Relaxed surfaces of ZrNb2C3 (I4/mmm)

Miller indices refer to the conventional cell with roughly a = 3.2 Å, c = 13.7 Å. A slab's termination, or an adsorbate's site, needn't be the most stable one. Unless it was free, the lattice is the bulk crystal's, which may come from another functional.

A (110) slab (15 C, 10 Nb and 5 Zr atoms), relaxed in r2SCAN:
30
Lattice="4.5576 0 0 -2.2788 6.8197 0 0 0 24.1153" pbc="T T F"
C 2.279 0 7.445
Zr 0 0 7.489
C 0 2.332 7.536
C 2.279 4.487 7.536
Nb 2.279 2.315 7.696
Nb 0 4.504 7.696
C 0 0 9.72
Zr 2.279 0 9.795
Nb 0 2.238 9.825
C 2.279 2.314 9.774
C 0 4.506 9.774
Nb 2.279 4.582 9.825
Zr 0 0 12.058
C 2.279 0 12.058
C 0 2.321 12.058
Nb 2.279 2.289 12.058
Nb 0 4.53 12.058
C 2.279 4.499 12.058
Zr 2.279 0 14.32
Nb 0 2.238 14.29
C 2.279 2.314 14.341
C 0 4.506 14.341
Nb 2.279 4.582 14.29
C 0 0 14.396
Nb 2.279 2.315 16.42
Nb 0 4.504 16.42
Zr 0 0 16.627
C 0 2.332 16.58
C 2.279 4.487 16.58
C 2.279 0 16.671

A (001) slab (6 C, 4 Nb and 2 Zr atoms), relaxed in r2SCAN with the first 4 atoms held:
12
Lattice="3.2227 0 0 0 3.2227 0 0 0 26.3547" pbc="T T F"
Zr 0 0 12.035
C 1.611 1.611 12.035
C 0 0 14.348
Nb 1.611 1.611 14.32
C 1.611 1.611 7.5
Nb 0 0 7.639
C 0 0 9.695
Nb 1.611 1.611 9.77
Nb 0 0 16.548
C 1.611 1.611 16.556
C 0 0 18.835
Zr 1.611 1.611 18.777
